Relaxed surfaces of CaPd4Al (Cmmm)

Miller indices refer to the conventional cell with roughly a = 5.4 Å, b = 9.1 Å, c = 4.3 Å. A slab's termination, or an adsorbate's site, needn't be the most stable one. Unless it was free, the lattice is the bulk crystal's, which may come from another functional.

A (131) slab (10 Al, 10 Ca and 40 Pd atoms), relaxed in r2SCAN:
60
Lattice="7.0633 0 0 -1.1469 13.488 0 0 0 26.0934" pbc="T T F"
Pd 6.659 0.732 7.838
Pd 2.088 0.375 8.644
Pd 6.433 4.841 8.627
Pd 1.355 7.17 8.628
Pd 5.899 11.502 8.555
Ca 4.436 2.498 8.727
Al 0.758 2.631 8.719
Pd 4.043 6.245 8.701
Al 0.238 9.368 8.745
Pd 3.453 12.851 8.723
Ca 3.766 9.314 8.8
Pd 1.919 4.705 9.61
Pd 1.314 11.413 9.711
Pd 2.21 2.215 10.734
Al 3.526 0.013 10.818
Pd 4.345 4.535 10.806
Al 2.945 6.74 10.807
Pd 1.587 8.898 10.797
Ca 5.904 13.475 10.807
Pd -0.224 3.487 10.893
Ca 6.486 6.703 10.885
Pd 6.183 10.115 10.851
Pd 3.738 11.255 10.889
Pd 4.653 2.069 11.927
Pd 4.031 8.781 11.982
Pd 2.466 0.782 13.03
Ca 2.163 4.11 13.047
Al 5.695 4.11 13.047
Pd 4.289 6.281 13.008
Ca 1.59 10.854 13.047
Al 5.121 10.854 13.047
Pd 3.739 13.064 13.003
Pd 0.038 1.94 13.086
Pd 1.861 7.439 13.063
Pd -0.559 8.644 13.091
Pd -0.851 12.928 14.111
Pd -0.326 6.151 14.166
Ca 4.903 1.518 15.208
Pd 4.551 4.734 15.2
Pd -0.558 10.454 15.204
Pd 4.06 11.594 15.242
Al 1.382 1.481 15.286
Pd -0.018 3.685 15.288
Al 0.801 8.207 15.276
Ca 4.339 8.234 15.286
Pd 1.593 12.811 15.297
Pd 2.117 6.006 15.359
Pd 1.865 10.296 16.383
Pd 2.407 3.515 16.483
Al 2.942 12.341 17.348
Ca -0.587 12.394 17.294
Pd 0.283 1.976 17.392
Al 3.568 5.59 17.375
Ca -0.109 5.723 17.366
Pd 2.239 7.845 17.45
Pd -0.274 8.858 17.371
Pd 2.972 1.051 17.465
Pd 4.956 3.38 17.467
Pd 4.344 10.206 17.539
Pd 4.731 7.489 18.256
